Relaxed crystal structures

Cs3AlBi2 (Immm), relaxed in r2SCAN+rVV10:
{"group": "Immm", "cell": {"a": 17.838, "b": 10.853, "c": 6.314}, "sites": [["Al", "4e", 0.088, 0, 0], ["Bi", "4e", 0.2355, 0, 0], ["Bi", "4g", 0, 0.2055, 0], ["Cs", "8n", 0.3562, 0.3005, 0], ["Cs", "4f", 0.1346, 0.5, 0]]}

Cs3AlBi2 (C2/m), relaxed in r2SCAN+rVV10:
{"group": "C2/m", "cell": {"a": 17.439, "b": 6.688, "c": 10.814, "beta": 115.73}, "sites": [["Cs", "4i", 0.0937, 0, 0.3136], ["Cs", "4i", 0.1915, 0, 0.0069], ["Cs", "4i", 0.3634, 0, 0.447], ["Al", "4i", 0.4069, 0, 0.89], ["Bi", "4i", 0.25, 0, 0.6991], ["Bi", "4i", 0.4539, 0, 0.1653]]}

Cs2AlBi2 (Pnma), relaxed in r2SCAN+rVV10:
{"group": "Pnma", "cell": {"a": 18.289, "b": 11.329, "c": 8.611}, "sites": [["Al", "4c", 0.9236, 0.25, 0.1065], ["Al", "4c", 0.9223, 0.25, 0.6416], ["Bi", "4c", 0.018, 0.25, 0.8722], ["Bi", "4c", 0.9993, 0.25, 0.3753], ["Bi", "4c", 0.7791, 0.25, 0.0537], ["Bi", "4c", 0.7778, 0.25, 0.6943], ["Cs", "8d", 0.8626, 0.9472, 0.8688], ["Cs", "8d", 0.8694, 0.9685, 0.3786]]}

Cs3AlBi2 (P21/c), relaxed in r2SCAN+rVV10:
{"group": "P2_1/c", "cell": {"a": 11.195, "b": 8.035, "c": 13.903, "beta": 116.15}, "sites": [["Al", "4e", 0.1148, 0.1149, 0.9932], ["Bi", "4e", 0.3031, 0.2949, 0.9809], ["Bi", "4e", 0.1523, 0.8446, 0.1218], ["Cs", "4e", 0.5473, 0.8836, 0.7183], ["Cs", "4e", 0.0323, 0.0834, 0.668], ["Cs", "4e", 0.3249, 0.789, 0.9234]]}

Cs3AlSb2 (P21/c), relaxed in r2SCAN+rVV10:
{"group": "P2_1/c", "cell": {"a": 10.992, "b": 7.955, "c": 13.672, "beta": 115.95}, "sites": [["Al", "4e", 0.1145, 0.1139, 0.9928], ["Sb", "4e", 0.3003, 0.2903, 0.9805], ["Sb", "4e", 0.1498, 0.8478, 0.1184], ["Cs", "4e", 0.5458, 0.8867, 0.7176], ["Cs", "4e", 0.0326, 0.0791, 0.668], ["Cs", "4e", 0.3257, 0.7857, 0.9221]]}

Cs3AlBi2 (Pbca), relaxed in r2SCAN+rVV10:
{"group": "Pbca", "cell": {"a": 20.265, "b": 8.19, "c": 13.433}, "sites": [["Al", "8c", 0.0606, 0.1016, 0.947], ["Bi", "8c", 0.1568, 0.2613, 0.8603], ["Bi", "8c", 0.071, 0.8515, 0.0806], ["Cs", "8c", 0.2404, 0.0491, 0.0911], ["Cs", "8c", 0.0257, 0.0936, 0.653], ["Cs", "8c", 0.1599, 0.736, 0.8333]]}

Cs3AlBi2 (P21/c), relaxed in r2SCAN+rVV10:
{"group": "P2_1/c", "cell": {"a": 20.593, "b": 8.084, "c": 13.671, "beta": 94.23}, "sites": [["Al", "4e", 0.0583, 0.1087, 0.9559], ["Al", "4e", 0.439, 0.5805, 0.9329], ["Bi", "4e", 0.1524, 0.2768, 0.8831], ["Bi", "4e", 0.0722, 0.8429, 0.0788], ["Bi", "4e", 0.3386, 0.6984, 0.8251], ["Bi", "4e", 0.4321, 0.3634, 0.0863], ["Cs", "4e", 0.2234, 0.0926, 0.1397], ["Cs", "4e", 0.018, 0.0858, 0.6586], ["Cs", "4e", 0.1594, 0.7687, 0.8344], ["Cs", "4e", 0.2671, 0.5807, 0.0685], ["Cs", "4e", 0.4714, 0.6069, 0.6471], ["Cs", "4e", 0.3366, 0.1796, 0.8509]]}
